Relaxed surfaces of K2GeBeTe4 (I-42m)

Miller indices refer to the conventional cell with roughly a = 8.7 Å, c = 6.4 Å. A slab's termination, or an adsorbate's site, needn't be the most stable one. Unless it was free, the lattice is the bulk crystal's, which may come from another functional.

A (112) slab (4 Be, 4 Ge, 8 K and 16 Te atoms), relaxed in r2SCAN+rVV10 with the first 12 atoms held:
32
Lattice="6.8801 0 0 0 11.9965 0 0 0 27.3691" pbc="T T F"
Te 0.888 5.998 11.605
Be 5.229 0 12.187
Ge 5.229 5.998 12.187
Te 2.755 0 12.654
K 0.964 2.999 13.656
Te 4.372 4.07 13.713
Te 4.372 7.926 13.713
K 0.964 8.997 13.656
Te 6.117 0 14.543
Ge 3.579 0 15.125
Be 3.579 5.998 15.125
Te 1.105 5.998 15.592
K 4.357 8.355 7.105
Te 0.834 7.573 7.623
Te 2.358 11.984 8.502
Be 6.784 6.549 9.423
Te 4.409 6.045 9.739
Ge 0.252 11.944 9.737
K 2.645 3.08 10.198
K 2.499 8.947 10.415
Te 6.011 1.935 10.804
Te 5.918 10.023 10.823
Te 2.884 2.093 16.513
K 6.256 2.995 16.616
Te 2.632 10.227 16.806
K 5.975 8.947 16.926
Te 4.418 5.87 17.478
Be 1.886 0.317 17.719
Ge 1.868 5.877 18.101
Te 0.487 0.872 19.476
Te 0.974 3.793 19.562
K 4.334 2.988 19.803

A (213) slab (12 Be, 12 Ge, 24 K and 48 Te atoms), relaxed in r2SCAN+rVV10 with the first 36 atoms held:
96
Lattice="13.7601 0 0 1.6506 18.233 0 0 0 27.1583" pbc="T T F"
Te 4.406 5.845 11.646
Te 11.286 5.845 11.646
Te 2.538 11.934 11.577
Te 9.418 11.934 11.577
Te 6.023 1.657 12.035
Te 12.903 1.657 12.035
K 2.615 2.723 12.151
K 9.495 2.723 12.151
Ge 6.88 11.84 12.151
Ge 13.76 11.84 12.151
K 2.615 8.643 13.118
K 9.495 8.643 13.118
Be 6.88 17.76 13.118
Be 13.76 17.76 13.118
Te 6.023 9.691 13.347
Te 12.903 9.691 13.347
Te 0.888 5.54 13.51
Te 7.768 5.54 13.51
Te 4.406 17.684 13.579
Te 11.286 17.684 13.579
Te 6.023 13.497 13.968
Te 12.903 13.497 13.968
Ge 5.229 5.446 14.084
Ge 12.11 5.446 14.084
K 2.615 14.563 14.084
K 9.495 14.563 14.084
K 0.964 2.25 15.051
K 7.844 2.25 15.051
Be 5.229 11.366 15.051
Be 12.11 11.366 15.051
Te 4.372 3.298 15.28
Te 11.252 3.298 15.28
Te 7.768 17.38 15.443
Te 14.648 17.38 15.443
Te 2.755 11.291 15.512
Te 9.636 11.291 15.512
K 13.126 15.196 7.664
Te 2.62 13.727 7.791
Te 9.433 14.076 7.885
K 6.17 15.338 7.893
Te 12.45 0.297 7.99
K 3.407 10.251 8.589
K 4.373 3.078 9.038
K 11.34 3.335 9.009
Te 9.56 0.116 9.341
Ge 2.558 6.317 9.348
Ge 9.31 6.288 9.285
Te 7.725 4.236 9.547
Te 0.934 4.276 9.533
Be 8.436 12.844 9.494
Be 1.492 12.855 9.549
Te 12.912 12.249 9.737
Te 6.069 12.276 9.745
K 11.208 9.226 9.809
Te 2.548 0.031 9.883
Te 0.83 8.094 10.17
Te 7.658 8.079 10.159
Ge 15.393 18.212 10.195
Ge 8.93 18.136 10.586
K 11.098 15.086 10.835
K 4.1 15.018 10.909
Be 13.814 5.941 11.14
Be 6.906 5.952 11.138
Te 14.497 16.087 11.44
Te 7.635 16.079 11.461
Te 4.421 7.106 15.926
Te 11.291 7.095 15.931
Ge 5.196 17.296 16
Ge 12.108 17.298 15.973
K 0.989 8.021 16.104
K 7.853 8.027 16.104
Be 3.581 4.994 16.873
Be 10.444 4.978 16.872
Te 4.225 15.171 17.235
K 7.608 14.238 17.272
Te 11.436 15.139 17.319
Te 6.173 10.929 17.372
Te 13.031 10.862 17.368
K 14.637 14.015 17.382
Te 8.059 4.812 17.722
Ge 10.577 10.449 17.703
Ge 3.724 10.467 17.694
Te 2.583 0.701 17.819
Te 1.228 4.88 17.768
Te 9.799 0.739 17.872
Be 2.823 16.981 18.097
K 5.852 1.873 18.264
K 12.93 1.956 18.473
Be 12.631 16.926 18.53
K 5.909 7.381 19.229
K 12.774 7.392 19.227
Te 3.566 4.638 19.279
Te 10.369 4.653 19.283
Te 2.745 8.91 19.305
Te 9.601 8.874 19.303
Te 14.731 16.778 19.595

A (323) slab (7 Be, 7 Ge, 14 K and 28 Te atoms), relaxed in r2SCAN+rVV10 with the first 22 atoms held:
56
Lattice="10.8343 0 0 1.2245 13.7751 0 0 0 26.4114" pbc="T T F"
Ge 5.417 11.754 11.127
K 10.834 11.754 11.127
Te 7.574 10.294 11.167
Te 5.439 4.327 11.805
K 2.096 2.907 11.94
Be 7.513 2.907 11.94
Te 3.261 10.694 12.132
Te 4.171 0.088 12.654
Te 2.156 6.376 12.792
K 5.417 7.836 12.752
Ge 10.834 7.836 12.752
Te 10.856 0.409 13.43
Be 3.321 12.764 13.564
K 8.738 12.764 13.564
Te 8.678 6.777 13.757
Te 10.813 9.945 14.279
Te 7.574 2.458 14.416
Ge 5.417 3.918 14.377
K 10.834 3.918 14.377
Te 6.663 10.267 15.055
K 3.321 8.846 15.189
Be 8.738 8.846 15.189
K 6.875 8.986 7.144
Te 6.27 5.03 7.411
Te 9.477 11.265 7.541
K 2.01 10.804 8.276
Ge 4.229 5.906 8.442
Te 5.524 12.258 8.568
Te 1.994 4.891 8.86
K 4.489 2.047 8.981
Be 7.793 11.449 9.032
Te 0.954 0.473 9.406
Te 4.081 8.163 9.52
Ge 9.726 1.666 10.024
Te 10.793 8.299 10.189
K 7.718 6.663 10.278
Be 1.966 6.912 10.379
Te 7.407 0.824 10.524
Te 9.633 3.966 11.047
Te 3.216 2.954 15.396
Te 5.54 6.067 15.801
Ge 0.066 0.011 16.001
Te 3.413 12.321 16.015
Be 3.382 5.215 16.238
K 5.325 0.115 16.38
Te 9.969 12.715 16.952
Te 10.837 2.122 17.526
K 8.312 4.773 17.51
Te 8.756 8.252 17.572
Ge 6.479 9.515 17.58
Te 2.034 6.358 17.715
Be 8.591 1.163 17.927
K 1.009 9.934 17.947
Te 4.25 8.374 18.408
Te 6.728 2.086 18.838
K 3.56 3.294 19.009
